Relaxed point defects in Cs2SnP4Mg3 (P-3m1)

Each is one defect in a periodic cell, named by the atoms that it adds and removes. Nearby atoms may have rearranged, and its site needn't be the most stable one. Unless it was free, the lattice is the bulk crystal's, which may come from another functional.

Cs in place of one P atom (Cs13Mg18P23Sn6, charge +3, atomic moments summing to 0.5 μB), loosely relaxed in r2SCAN:
60
Lattice="8.6221 0 -8.687 -4.3111 7.467 -8.687 4.3111 7.467 8.687" pbc="T T T"
Mg 2.172 6.134 -12.108
Mg 6.485 6.219 -12.054
Mg 4.351 9.931 -12.112
P 4.358 4.906 -11.357
P 2.218 8.656 -11.407
P 6.499 8.711 -11.348
Cs 4.169 7.541 -9.017
Cs 6.585 3.67 -8.764
Cs 6.493 11.221 -8.777
Cs -0.035 7.446 -8.725
Cs 2.079 11.121 -8.653
P 8.697 2.426 -6.07
P -2.181 6.237 -6.056
P 2.019 6.258 -6.073
P 4.238 10.009 -6.076
P 6.481 13.59 -6.061
P 4.399 2.422 -5.985
Cs 5.508 6.615 -5.95
P 8.775 9.936 -5.945
P 0.008 9.958 -5.928
Mg 6.549 1.167 -5.371
Sn 8.838 4.874 -5.399
Sn -0.104 5.013 -5.367
Sn 4.268 12.495 -5.391
Mg -2.085 8.687 -5.34
Mg 2.096 8.743 -5.309
Mg 8.693 12.412 -5.344
Mg 6.493 9.799 -5.163
Mg 3.163 4.32 -5.133
Sn 4.438 2.387 -3.353
Mg 0.109 2.511 -3.385
Mg 10.842 6.215 -3.386
Mg 2.178 13.677 -3.384
Mg 2.074 6.323 -3.306
Sn 8.8 9.894 -3.322
Sn -0.017 9.978 -3.349
Mg 4.198 9.978 -3.321
Mg 6.569 6.15 -2.886
P 4.308 4.942 -2.818
P 8.704 4.937 -2.815
P 0.017 4.975 -2.788
P 6.514 8.704 -2.82
P 4.323 12.436 -2.817
P 2.256 1.247 -2.704
P 10.899 8.683 -2.652
P 0.035 12.433 -2.673
P 2.119 8.74 -2.627
Cs 6.451 11.161 -0.133
Cs 2.224 3.721 -0.04
Cs 0.048 7.47 -0.027
Cs 4.31 7.515 0.012
Cs 8.728 7.481 0.026
Cs 2.185 11.24 -0.013
Cs 0.073 14.895 -0.027
P 2.259 6.221 2.633
P 6.473 6.219 2.581
P 4.431 10.022 2.647
Mg 4.376 4.947 3.348
Mg 6.556 8.647 3.323
Mg 2.302 8.699 3.361

Mg in place of one P atom (Cs12Mg19P23Sn6, charge +1), relaxed in r2SCAN:
60
Lattice="8.6221 0 -8.687 -4.3111 7.467 -8.687 4.3111 7.467 8.687" pbc="T T T"
Mg 2.151 6.213 -12.062
Mg 4.339 9.966 -12.107
Mg 6.462 6.202 -12.037
P 2.165 8.73 -11.357
P 4.312 4.934 -11.336
P 6.481 8.708 -11.32
Cs 4.139 7.565 -8.802
Cs 6.553 3.654 -8.749
Cs 2.142 3.757 -8.705
Cs -0.054 7.478 -8.689
Cs 6.429 11.219 -8.734
P 8.718 2.36 -6.06
Mg 6.477 6.307 -6.107
P -2.172 6.178 -6.023
P 2.029 6.254 -6.045
P 4.22 10.076 -6.043
P 6.473 13.684 -6.034
P 4.371 2.529 -5.934
P 8.643 9.89 -5.921
P 0.003 9.952 -5.899
Sn 8.786 4.884 -5.535
Sn -0.056 4.965 -5.352
Sn 4.294 12.535 -5.355
Mg 6.524 1.246 -5.344
Mg 3.948 4.897 -5.264
Mg -2.105 8.648 -5.32
Mg 2.127 8.736 -5.308
Mg 8.612 12.406 -5.323
Mg 6.361 9.159 -5.246
Mg 0.02 2.503 -3.375
Mg 10.793 6.182 -3.414
Mg 2.156 13.716 -3.362
Sn 4.352 2.47 -3.338
Mg 2.067 6.273 -3.346
Sn 8.684 9.927 -3.321
Sn -0.024 9.966 -3.326
Mg 4.214 10.042 -3.332
Mg 6.48 6.225 -3.065
P 8.62 4.981 -2.874
P -0.013 4.967 -2.76
P 4.303 12.493 -2.763
P 2.195 1.283 -2.672
P 4.283 4.992 -2.699
P 10.802 8.683 -2.66
P 6.46 8.752 -2.696
P 2.134 8.734 -2.637
P 0.011 12.429 -2.644
Cs 0.104 7.452 -0.067
Cs 2.194 3.713 0.006
Cs 6.404 3.739 0.032
Cs 4.314 7.516 0.031
Cs 8.673 7.483 0.024
Cs 2.15 11.213 0.009
Cs 0.036 14.894 -0.006
P 2.316 6.198 2.631
P 6.475 6.278 2.644
P 4.324 9.977 2.65
Mg 6.492 8.753 3.349
Mg 4.39 4.962 3.367
Mg 2.201 8.662 3.35

Mg in place of one P atom (Cs12Mg19P23Sn6, charge +3), loosely relaxed in r2SCAN:
60
Lattice="8.6221 0 -8.687 -4.3111 7.467 -8.687 4.3111 7.467 8.687" pbc="T T T"
Mg 6.502 6.233 -12.066
Mg 4.303 9.881 -12.053
Mg 2.061 6.104 -12.046
P 4.324 4.967 -11.345
P 2.175 8.598 -11.342
P 6.475 8.7 -11.35
Cs 6.41 11.185 -8.847
Cs 6.53 3.688 -8.694
Cs -0.031 7.422 -8.71
Cs 4.324 7.473 -8.668
P -2.131 6.219 -6.053
P 2.091 6.207 -6.09
P 4.144 10.032 -6.12
P 8.59 2.379 -6.038
P 8.802 9.948 -5.965
P 6.388 13.423 -6.004
P 4.4 2.403 -5.938
P -0.057 10.009 -5.933
Sn 8.306 4.811 -5.369
Sn -0.034 4.951 -5.378
Mg 2.033 8.694 -5.367
Sn 4.072 12.465 -5.39
Mg 6.501 1.074 -5.322
Mg 3.917 4.725 -5.261
Mg -2.144 8.707 -5.335
Mg 6.433 10.268 -5.275
Mg 8.717 12.479 -5.317
Mg 8.191 7.633 -5.118
Mg 4.141 9.884 -3.453
Mg 0.11 2.497 -3.358
Mg 10.676 6.123 -3.353
Mg 2.065 6.226 -3.393
Sn -0.043 9.975 -3.367
Mg 2.089 13.677 -3.359
Sn 4.374 2.364 -3.33
Sn 8.863 10.011 -3.277
P 6.633 8.648 -3.164
Mg 6.412 6.046 -3.148
P -0.023 4.946 -2.796
P 4.234 12.34 -2.817
P 2.211 1.22 -2.655
P 4.239 4.908 -2.741
P 8.553 4.893 -2.722
P 2.078 8.675 -2.682
P 10.876 8.657 -2.652
P -0.058 12.433 -2.677
Cs 0 7.407 -0.172
Cs 6.442 11.107 -0.09
Cs 2.159 11.215 -0.068
Cs 2.122 3.713 0.035
Cs 6.328 3.675 0.002
Cs 8.62 7.422 -0.001
Cs 4.203 7.459 -0.01
Cs 0.021 14.865 0.004
P 6.329 6.287 2.611
P 4.403 9.974 2.61
P 1.861 6.269 2.725
Mg 4.183 5.022 3.368
Mg 2.384 8.717 3.383
Mg 6.517 8.721 3.356

Mg in place of one P atom (Cs12Mg19P23Sn6, charge +5), relaxed in r2SCAN:
60
Lattice="8.6221 0 -8.687 -4.3111 7.467 -8.687 4.3111 7.467 8.687" pbc="T T T"
Mg 2.176 6.141 -12.067
Mg 6.479 6.205 -12.056
Mg 4.466 9.817 -11.987
P 2.16 8.787 -11.438
P 4.337 4.98 -11.336
P 6.536 8.689 -11.324
Cs 6.535 3.765 -8.807
Cs -0.072 7.488 -8.695
Cs 4.254 7.507 -8.691
Cs 6.478 11.226 -8.724
P 2.005 6.352 -6.093
P 4.184 10.077 -6.082
P 6.476 13.582 -6.083
P 8.593 2.489 -6.037
P -2.187 6.218 -6.048
P 4.501 2.544 -5.889
P 8.653 9.938 -5.946
P -0.079 10.039 -5.939
Mg 6.435 0.989 -5.355
Sn 9.321 4.721 -5.437
Sn -0.059 5.032 -5.375
Sn 4.271 12.534 -5.375
Mg 3.64 4.759 -5.314
Mg -2.062 8.636 -5.329
Mg 2.065 8.83 -5.337
Mg 8.654 12.423 -5.342
Mg 6.38 9.373 -5.246
Mg 6.49 3.695 -4.341
Mg 0.002 2.584 -3.401
Mg 10.836 6.348 -3.367
Mg 2.049 6.407 -3.402
Sn -0.037 10.037 -3.356
Mg 4.147 10.099 -3.363
Mg 2.143 13.717 -3.387
Sn 4.203 2.354 -3.268
Sn 8.688 10.002 -3.346
Mg 6.51 6.494 -3.154
P 8.508 4.958 -3.093
P 4.456 4.983 -2.931
P 0.04 5.027 -2.788
P 4.287 12.545 -2.8
P 2.098 1.266 -2.661
P 2.09 8.816 -2.653
P 10.79 8.765 -2.663
P 6.438 8.887 -2.744
P -0.037 12.496 -2.696
Cs 2.232 3.803 -0.149
Cs 0.025 7.53 -0.056
Cs 4.332 7.626 -0.056
Cs 6.38 11.284 -0.095
Cs 6.386 3.777 0.048
Cs 8.662 7.555 0.02
Cs 2.132 11.276 -0.02
Cs 0.021 14.898 -0.023
P 2.32 6.325 2.538
P 6.499 6.329 2.599
P 4.354 10.041 2.629
Mg 4.431 5.013 3.334
Mg 6.461 8.765 3.329
Mg 2.205 8.829 3.362

Mg in place of one P atom (Cs12Mg19P23Sn6, charge -1, atomic moments summing to 0.4 μB), relaxed in r2SCAN:
60
Lattice="8.6221 0 -8.687 -4.3111 7.467 -8.687 4.3111 7.467 8.687" pbc="T T T"
Mg 2.135 6.219 -12.054
Mg 4.325 9.989 -12.089
Mg 6.468 6.217 -12.006
P 4.306 4.969 -11.329
P 2.133 8.732 -11.347
P 6.493 8.723 -11.329
Cs 4.128 7.591 -8.772
Cs 6.502 3.555 -8.704
Cs -0.032 7.484 -8.662
Cs 6.481 11.13 -8.658
Cs 8.617 14.895 -8.671
Cs 2.221 3.785 -8.648
Mg 6.348 6.306 -6.443
P 8.673 2.385 -6.019
P -2.17 6.214 -6.013
P 2.07 6.223 -6.017
P 4.298 10.038 -6.018
P 6.46 13.691 -6.028
P 4.306 2.456 -5.897
P 0.023 9.937 -5.902
P 8.689 9.983 -5.887
Sn 8.631 4.97 -5.487
Sn 4.287 12.499 -5.353
Mg 6.487 1.248 -5.326
Mg 4.114 4.919 -5.295
Sn -0.044 4.982 -5.346
Mg -2.129 8.681 -5.309
Mg 2.178 8.721 -5.313
Mg 6.451 8.926 -5.293
Mg 8.624 12.454 -5.303
Mg 0.001 2.5 -3.364
Mg 6.467 6.234 -3.376
Mg 10.759 6.158 -3.4
Sn 4.304 2.48 -3.322
Mg 2.113 6.224 -3.349
Sn 0.008 9.947 -3.327
Mg 4.308 10.009 -3.346
Sn 8.665 9.955 -3.317
Mg 2.148 13.69 -3.348
P -0.014 4.969 -2.754
P 8.604 4.977 -2.791
P 2.177 8.723 -2.659
P 10.791 8.673 -2.665
P 4.302 12.474 -2.746
P 2.156 1.253 -2.637
P 4.288 4.963 -2.632
P 6.496 8.752 -2.634
P 0.005 12.412 -2.629
Cs 2.116 3.734 0.049
Cs 6.457 3.769 -0.006
Cs 8.63 7.428 -0.01
Cs 0.181 7.513 -0.024
Cs 4.341 7.476 0.012
Cs 2.176 11.207 0.021
P 2.273 6.195 2.66
P 6.449 6.247 2.667
P 4.318 9.979 2.658
Mg 4.353 4.952 3.373
Mg 2.188 8.669 3.361
Mg 6.46 8.721 3.372

Mg in place of one P atom (Cs12Mg19P23Sn6, charge +2, atomic moments summing to 0.4 μB), relaxed in r2SCAN:
60
Lattice="8.6221 0 -8.687 -4.3111 7.467 -8.687 4.3111 7.467 8.687" pbc="T T T"
Mg 2.148 6.197 -12.062
Mg 4.331 9.929 -12.069
Mg 6.46 6.201 -12.043
P 2.167 8.712 -11.355
P 4.31 4.928 -11.345
P 6.482 8.705 -11.328
Cs 6.55 3.655 -8.778
Cs 4.167 7.538 -8.787
Cs -0.055 7.47 -8.696
Cs 6.456 11.216 -8.727
P 8.696 2.409 -6.053
P 2.033 6.261 -6.059
P 4.204 10.067 -6.056
P -2.173 6.188 -6.029
Mg 6.486 6.317 -6.014
P 6.465 13.676 -6.036
P 4.378 2.504 -5.948
P 8.658 9.903 -5.937
P -0.011 9.965 -5.909
Sn 8.834 4.852 -5.406
Sn -0.06 4.968 -5.356
Sn 4.285 12.532 -5.358
Mg 6.514 1.229 -5.336
Mg 3.871 4.823 -5.269
Mg -2.1 8.658 -5.32
Mg 2.107 8.741 -5.316
Mg 6.378 9.27 -5.255
Mg 8.615 12.414 -5.331
Mg 0.034 2.509 -3.38
Mg 10.814 6.217 -3.378
Mg 2.066 6.285 -3.358
Mg 2.161 13.716 -3.368
Sn 4.361 2.451 -3.345
Sn 8.696 9.928 -3.331
Sn -0.029 9.978 -3.335
Mg 4.194 10.031 -3.344
Mg 6.523 6.193 -2.99
P -0.01 4.973 -2.77
P 8.667 4.953 -2.816
P 6.463 8.721 -2.757
P 4.3 12.48 -2.775
P 2.203 1.282 -2.678
P 4.308 4.993 -2.747
P 10.811 8.698 -2.66
P 0.013 12.442 -2.655
P 2.119 8.738 -2.645
Cs 0.09 7.472 -0.098
Cs 2.197 3.72 -0.015
Cs 6.396 3.721 0.045
Cs 4.298 7.526 0.026
Cs 8.678 7.496 0.038
Cs 2.15 11.229 -0.004
Cs 6.437 11.21 -0.036
Cs 0.042 14.899 -0.01
P 2.252 6.207 2.633
P 6.472 6.28 2.632
P 4.324 9.976 2.645
Mg 6.491 8.752 3.348
Mg 4.375 4.965 3.365
Mg 2.2 8.688 3.356

Mg in place of one P atom (Cs12Mg19P23Sn6, charge +4, atomic moments summing to 0.4 μB), relaxed in r2SCAN:
60
Lattice="8.6221 0 -8.687 -4.3111 7.467 -8.687 4.3111 7.467 8.687" pbc="T T T"
Mg 2.181 6.177 -12.079
Mg 6.487 6.219 -12.062
Mg 4.535 9.928 -12.043
P 2.192 8.807 -11.437
P 4.345 4.983 -11.342
P 6.55 8.702 -11.327
Cs 6.541 3.744 -8.784
Cs -0.05 7.487 -8.691
Cs 4.282 7.516 -8.714
Cs 6.483 11.24 -8.729
P 2.028 6.331 -6.102
P 4.212 10.077 -6.085
P 6.482 13.599 -6.081
P 8.603 2.534 -5.98
P -2.174 6.236 -6.048
P 4.489 2.509 -5.874
P 8.678 9.947 -5.948
P -0.03 10.004 -5.949
Sn 8.83 5.05 -5.565
Mg 6.533 1.037 -5.395
Sn -0.051 5.03 -5.376
Sn 4.279 12.539 -5.379
Mg 3.671 4.742 -5.32
Mg -2.083 8.684 -5.345
Mg 2.105 8.804 -5.345
Mg 6.41 9.345 -5.253
Mg 8.661 12.429 -5.345
Mg 6.485 3.703 -4.302
Mg -0.011 2.568 -3.4
Mg 10.78 6.254 -3.426
Mg 2.078 6.369 -3.393
Sn -0.011 10.015 -3.369
Mg 4.176 10.099 -3.368
Mg 2.129 13.702 -3.392
Sn 4.208 2.322 -3.262
Sn 8.716 9.996 -3.349
Mg 6.506 6.476 -3.124
P 8.496 4.99 -2.982
P 4.43 4.961 -2.918
P 0.04 5.019 -2.791
P 4.294 12.551 -2.804
P 2.089 1.251 -2.651
P 10.795 8.719 -2.674
P 2.124 8.795 -2.663
P 6.449 8.886 -2.749
P -0.038 12.471 -2.697
Cs 0.044 7.531 -0.057
Cs 6.394 11.27 -0.099
Cs 2.195 3.773 -0.043
Cs 6.405 3.779 0.032
Cs 8.664 7.533 0.011
Cs 4.313 7.591 -0.021
Cs 2.141 11.274 -0.02
Cs 0.012 14.914 -0.013
P 2.277 6.295 2.586
P 6.483 6.309 2.608
P 4.363 10.041 2.626
Mg 4.381 4.986 3.331
Mg 2.219 8.772 3.337
Mg 6.465 8.755 3.329

Sn in place of one Cs atom (Cs11Mg18P24Sn7, charge +1), relaxed in r2SCAN:
60
Lattice="8.6221 0 -8.687 -4.3111 7.467 -8.687 4.3111 7.467 8.687" pbc="T T T"
Mg 2.114 6.256 -12.095
Mg 4.235 9.989 -12.064
Mg 6.524 6.225 -11.985
P 4.335 5.001 -11.442
P 2.114 8.728 -11.411
P 6.45 8.718 -11.318
Cs 2.097 3.847 -8.773
Cs 2.088 11.114 -8.757
Cs 6.437 3.707 -8.705
Cs -4.2 7.454 -8.743
Cs 4.149 7.462 -8.733
Cs 6.45 11.226 -8.712
Sn -0.002 7.596 -7.343
P 8.606 2.5 -6.072
P 6.479 6.233 -6.088
P 4.336 9.946 -6.087
P 6.45 13.702 -6.107
P 4.279 2.518 -5.982
P -1.996 6.265 -6.029
P 1.998 6.257 -6.035
P 8.662 9.995 -5.965
P 0.002 9.869 -5.907
Mg 6.426 1.266 -5.38
Mg 4.353 4.969 -5.374
Sn 8.62 4.978 -5.397
Mg 6.515 8.731 -5.378
Sn 4.32 12.434 -5.418
Mg 8.569 12.457 -5.375
Sn 0.004 4.819 -5.26
Mg -2.247 8.785 -5.216
Mg 2.248 8.78 -5.227
Mg 0.01 2.406 -3.355
Sn 4.281 2.467 -3.383
Mg 6.475 6.237 -3.409
Mg 10.753 6.19 -3.4
Mg 4.378 9.984 -3.393
Sn 8.653 9.967 -3.38
Mg 2.208 13.667 -3.405
Mg 2.097 6.222 -3.312
Sn -0.001 9.905 -3.267
P 4.332 12.435 -2.859
P 4.279 4.984 -2.755
P 8.602 4.981 -2.817
P 2.174 1.21 -2.719
P -0.001 4.91 -2.728
P 6.512 8.736 -2.701
P 10.77 8.685 -2.688
P 0.009 12.392 -2.738
P 2.173 8.719 -2.637
Cs 2.267 11.339 -0.07
Cs 2.232 3.605 -0.045
Cs 4.345 7.449 -0.032
Cs 0.014 7.479 0.031
Cs 8.611 7.467 -0.041
P 2.156 6.184 2.607
P 6.471 6.178 2.582
P 4.308 9.916 2.611
Mg 4.325 4.977 3.32
Mg 2.141 8.69 3.33
Mg 6.489 8.684 3.316

Sn in place of one Mg atom (Cs32Mg47P64Sn17, charge +2), relaxed in r2SCAN:
160
Lattice="-8.6221 -14.9339 0 -17.2442 0 0 0 0 -17.374" pbc="T T T"
P -8.607 -12.461 -14.742
P -17.241 -12.436 -14.725
P -19.389 -8.717 -14.721
P -15.118 -8.705 -14.731
P -6.455 -8.723 -14.74
P -12.955 -4.962 -14.732
P -4.309 -4.964 -14.73
P -15.08 -1.252 -14.722
P -10.792 -1.254 -14.725
P -2.175 -1.261 -14.729
P -6.472 -1.241 -14.713
P -21.543 -12.45 -14.607
P -12.919 -12.448 -14.609
P -10.756 -8.722 -14.587
P -17.261 -4.968 -14.61
P -8.613 -4.984 -14.61
Sn -17.259 -9.967 -14.055
Mg -13.032 -10.001 -14.067
Sn -8.521 -10.021 -14.132
Mg -10.785 -6.112 -14.067
Sn -12.934 -2.474 -14.055
Sn -4.325 -2.487 -14.051
Mg -23.661 -13.701 -14.023
Mg -19.404 -13.688 -14.02
Mg -15.086 -13.677 -14.028
Mg -10.788 -13.72 -14.043
Mg -21.523 -9.989 -14.024
Mg -19.39 -6.217 -14.02
Mg -15.134 -6.199 -14.038
Mg -6.451 -6.205 -14.043
Mg -17.246 -2.499 -14.02
Mg -8.634 -2.491 -14.028
Mg -8.641 -12.495 -12.08
Mg -17.245 -12.424 -12.058
Mg -6.443 -8.677 -12.081
Mg -15.157 -8.639 -12.085
Mg -13.032 -4.959 -12.085
Mg -4.292 -4.955 -12.06
Mg -10.801 -1.255 -12.058
Mg -6.453 -1.252 -12.055
Mg -2.173 -1.28 -12.061
Sn -12.892 -12.505 -12.049
Sn -21.547 -12.446 -12.028
Mg -19.387 -8.708 -12.049
Sn -10.791 -8.701 -12.011
Sn -17.272 -4.961 -12.028
Sn -8.551 -4.979 -12.049
Mg -15.086 -1.257 -12.05
P -17.226 -9.952 -11.469
P -8.647 -9.949 -11.496
P -12.93 -2.509 -11.468
P -4.322 -2.488 -11.467
P -23.705 -13.664 -11.352
P -21.577 -9.966 -11.352
P -19.404 -13.687 -11.346
P -15.051 -13.65 -11.347
P -10.773 -13.698 -11.347
P -12.938 -9.927 -11.333
P -19.396 -6.214 -11.346
P -15.129 -6.201 -11.343
P -10.801 -6.227 -11.333
P -6.464 -6.227 -11.348
P -17.251 -2.493 -11.345
P -8.639 -2.533 -11.346
Cs -21.557 -14.928 -8.673
Cs -19.405 -11.201 -8.674
Cs -21.541 -7.466 -8.663
Cs -17.262 -7.452 -8.665
Cs -19.396 -3.737 -8.67
Cs -15.111 -3.727 -8.665
Cs -6.457 -3.73 -8.662
Cs -17.239 -0.016 -8.663
Cs -8.623 0 -8.67
Cs -4.31 -0.013 -8.662
Cs -23.678 -11.22 -8.627
Cs -15.098 -11.206 -8.633
Cs -10.799 -11.245 -8.593
Cs -12.99 -7.436 -8.606
Cs -8.595 -7.429 -8.593
Cs -10.778 -3.724 -8.632
P -17.243 -12.434 -6.042
P -8.622 -12.435 -6.03
P -19.393 -8.715 -6.037
P -15.107 -8.719 -6.03
P -10.772 -8.714 -6.035
P -6.482 -8.72 -6.029
P -12.935 -4.965 -6.03
P -4.312 -4.969 -6.033
P -10.793 -1.254 -6.041
P -2.171 -1.252 -6.032
P -15.082 -1.248 -6.037
P -6.46 -1.248 -6.039
P -21.553 -12.444 -5.918
P -12.93 -12.443 -5.91
P -17.243 -4.977 -5.913
P -8.62 -4.978 -5.91
Sn -17.253 -9.957 -5.358
Sn -8.625 -9.958 -5.351
Sn -12.939 -2.486 -5.358
Sn -4.315 -2.491 -5.358
Mg -23.693 -13.684 -5.323
Mg -19.409 -13.685 -5.331
Mg -15.076 -13.683 -5.325
Mg -10.789 -13.69 -5.315
Mg -21.552 -9.969 -5.323
Mg -12.941 -9.966 -5.315
Mg -19.386 -6.213 -5.324
Mg -15.104 -6.215 -5.317
Mg -10.767 -6.209 -5.315
Mg -6.474 -6.215 -5.315
Mg -17.247 -2.501 -5.324
Mg -8.623 -2.498 -5.325
Mg -17.245 -12.433 -3.373
Mg -8.618 -12.436 -3.363
Mg -19.389 -8.713 -3.369
Mg -15.11 -8.718 -3.364
Mg -10.771 -8.714 -3.365
Mg -6.478 -8.722 -3.363
Mg -12.937 -4.961 -3.364
Mg -4.307 -4.964 -3.365
Mg -15.081 -1.25 -3.369
Mg -10.794 -1.251 -3.373
Mg -2.171 -1.257 -3.365
Mg -6.457 -1.248 -3.371
Sn -21.549 -12.446 -3.338
Sn -12.934 -12.445 -3.329
Sn -17.245 -4.975 -3.333
Sn -8.619 -4.972 -3.329
P -17.25 -9.958 -2.78
P -8.627 -9.956 -2.769
P -12.937 -2.486 -2.779
P -4.316 -2.489 -2.779
P -23.694 -13.683 -2.66
P -19.406 -13.686 -2.662
P -15.077 -13.681 -2.66
P -21.553 -9.967 -2.659
P -19.386 -6.213 -2.659
P -15.099 -6.218 -2.651
P -17.247 -2.499 -2.658
P -8.625 -2.496 -2.659
P -10.787 -13.684 -2.647
P -12.937 -9.965 -2.649
P -10.766 -6.212 -2.649
P -6.477 -6.219 -2.647
Cs -23.672 -11.223 -0.059
Cs -15.13 -11.202 -0.051
Cs -10.772 -11.204 -0.063
Cs -8.617 -7.47 -0.063
Cs -10.797 -3.695 -0.052
Cs -17.25 -14.93 -0.024
Cs -19.391 -11.202 -0.026
Cs -21.528 -7.461 -0.036
Cs -17.262 -7.467 -0.029
Cs -12.959 -7.451 -0.046
Cs -15.099 -3.719 -0.029
Cs -6.451 -3.711 -0.036
Cs -2.161 -3.732 -0.025
Cs -17.237 -0.027 -0.036
Cs -12.928 -0.007 -0.027
Cs -4.323 -0.026 -0.036

Mg in place of one Sn atom (Cs32Mg49P64Sn15, charge -2), relaxed in r2SCAN:
160
Lattice="-8.6221 -14.9339 0 -17.2442 0 0 0 0 -17.374" pbc="T T T"
Cs -17.244 -7.47 -17.359
Cs -15.085 -3.732 -17.358
Cs -2.157 -3.732 -17.36
Cs -21.567 -14.919 -17.339
Cs -12.923 -14.919 -17.339
Cs -8.623 -14.925 -17.335
Cs -19.42 -11.199 -17.339
Cs -15.071 -11.199 -17.34
Cs -10.754 -11.187 -17.275
Cs -6.495 -11.186 -17.274
Cs -12.924 -7.472 -17.336
Cs -8.623 -7.499 -17.275
Cs -4.319 -7.472 -17.335
Cs -10.769 -3.752 -17.339
Cs -6.474 -3.752 -17.339
Cs -8.622 0 -17.349
P -8.626 -12.484 -14.737
P -17.246 -12.436 -14.728
P -19.382 -8.715 -14.729
P -15.111 -8.721 -14.727
P -10.813 -8.694 -14.737
P -6.437 -8.696 -14.736
P -12.934 -4.962 -14.728
P -4.304 -4.96 -14.729
P -15.077 -1.255 -14.729
P -10.79 -1.253 -14.726
P -2.175 -1.26 -14.727
P -6.461 -1.249 -14.728
P -21.564 -12.438 -14.602
P -12.924 -12.44 -14.601
P -17.239 -4.977 -14.606
P -8.617 -4.99 -14.602
Sn -17.247 -9.95 -14.055
Sn -12.943 -2.494 -14.057
Sn -4.308 -2.494 -14.055
Mg -23.762 -13.67 -14.037
Mg -19.425 -13.678 -14.017
Mg -15.065 -13.675 -14.017
Mg -10.729 -13.675 -14.037
Mg -8.622 -9.957 -14.048
Mg -21.596 -9.919 -14.037
Mg -12.895 -9.921 -14.036
Mg -10.783 -6.275 -14.037
Mg -6.451 -6.278 -14.037
Mg -19.387 -6.216 -14.016
Mg -15.091 -6.221 -14.017
Mg -17.245 -2.495 -14.017
Mg -8.624 -2.517 -14.017
Mg -17.245 -12.438 -12.059
Mg -8.625 -12.335 -12.123
Mg -10.683 -8.767 -12.122
Mg -6.563 -8.769 -12.122
Mg -19.403 -8.734 -12.065
Mg -15.089 -8.739 -12.065
Mg -12.906 -4.969 -12.066
Mg -4.331 -4.969 -12.065
Mg -10.789 -1.252 -12.06
Mg -15.069 -1.227 -12.066
Mg -6.461 -1.248 -12.059
Mg -2.18 -1.232 -12.065
Sn -21.567 -12.437 -12.031
Sn -12.922 -12.438 -12.031
Sn -17.239 -4.977 -12.022
Sn -8.618 -4.992 -12.031
P -17.247 -9.959 -11.466
P -12.936 -2.49 -11.467
P -4.315 -2.489 -11.466
P -23.705 -13.672 -11.351
P -19.408 -13.687 -11.351
P -15.078 -13.683 -11.351
P -10.757 -6.226 -11.352
P -8.623 -2.499 -11.351
P -10.782 -13.677 -11.349
P -21.565 -9.966 -11.349
P -12.924 -9.967 -11.349
P -8.623 -9.957 -11.343
P -19.39 -6.217 -11.349
P -15.088 -6.223 -11.347
P -6.477 -6.228 -11.349
P -17.245 -2.491 -11.348
Cs -21.555 -14.922 -8.717
Cs -12.935 -14.922 -8.716
Cs -8.622 -14.894 -8.737
Cs -19.41 -11.208 -8.716
Cs -15.079 -11.207 -8.716
Cs -10.76 -11.19 -8.749
Cs -6.484 -11.19 -8.748
Cs -17.243 -7.472 -8.723
Cs -12.897 -7.487 -8.737
Cs -8.62 -7.488 -8.748
Cs -4.344 -7.487 -8.735
Cs -15.083 -3.73 -8.723
Cs -10.766 -3.739 -8.717
Cs -6.478 -3.739 -8.716
Cs -2.16 -3.731 -8.723
Cs -8.623 -0.001 -8.712
P -17.244 -12.435 -6.032
P -8.622 -12.434 -6.03
P -19.396 -8.717 -6.038
P -15.099 -8.722 -6.037
P -10.769 -8.716 -6.03
P -6.482 -8.721 -6.027
P -12.929 -4.97 -6.038
P -4.314 -4.971 -6.038
P -10.792 -1.253 -6.031
P -15.082 -1.244 -6.038
P -6.46 -1.248 -6.032
P -2.17 -1.25 -6.037
P -21.552 -12.444 -5.909
P -12.93 -12.444 -5.909
P -17.241 -4.977 -5.926
P -8.619 -4.977 -5.909
Sn -17.247 -9.956 -5.363
Sn -8.625 -9.957 -5.358
Sn -12.937 -2.491 -5.363
Sn -4.313 -2.491 -5.363
Mg -23.699 -13.673 -5.328
Mg -19.413 -13.683 -5.326
Mg -15.071 -13.679 -5.325
Mg -10.785 -13.678 -5.328
Mg -21.565 -9.97 -5.327
Mg -12.927 -9.97 -5.328
Mg -19.386 -6.214 -5.336
Mg -15.098 -6.219 -5.336
Mg -10.757 -6.22 -5.328
Mg -6.482 -6.224 -5.327
Mg -17.246 -2.5 -5.336
Mg -8.624 -2.505 -5.326
Mg -17.243 -12.432 -3.359
Mg -8.621 -12.427 -3.357
Mg -19.394 -8.719 -3.365
Mg -15.1 -8.723 -3.365
Mg -10.762 -8.719 -3.357
Mg -6.487 -8.723 -3.356
Mg -12.927 -4.968 -3.365
Mg -4.314 -4.968 -3.365
Mg -10.794 -1.254 -3.359
Mg -15.078 -1.244 -3.365
Mg -6.456 -1.25 -3.359
Mg -2.171 -1.249 -3.365
Sn -21.556 -12.441 -3.328
Sn -12.927 -12.442 -3.328
Sn -17.241 -4.977 -3.342
Sn -8.619 -4.981 -3.328
P -17.247 -9.955 -2.779
P -8.625 -9.957 -2.776
P -12.938 -2.491 -2.779
P -4.312 -2.491 -2.779
P -23.698 -13.679 -2.658
P -19.407 -13.686 -2.654
P -15.075 -13.681 -2.656
P -10.783 -13.685 -2.657
P -21.558 -9.965 -2.656
P -12.932 -9.965 -2.657
P -19.386 -6.214 -2.668
P -15.096 -6.219 -2.666
P -10.762 -6.216 -2.658
P -6.474 -6.221 -2.656
P -17.245 -2.499 -2.667
P -8.623 -2.499 -2.655
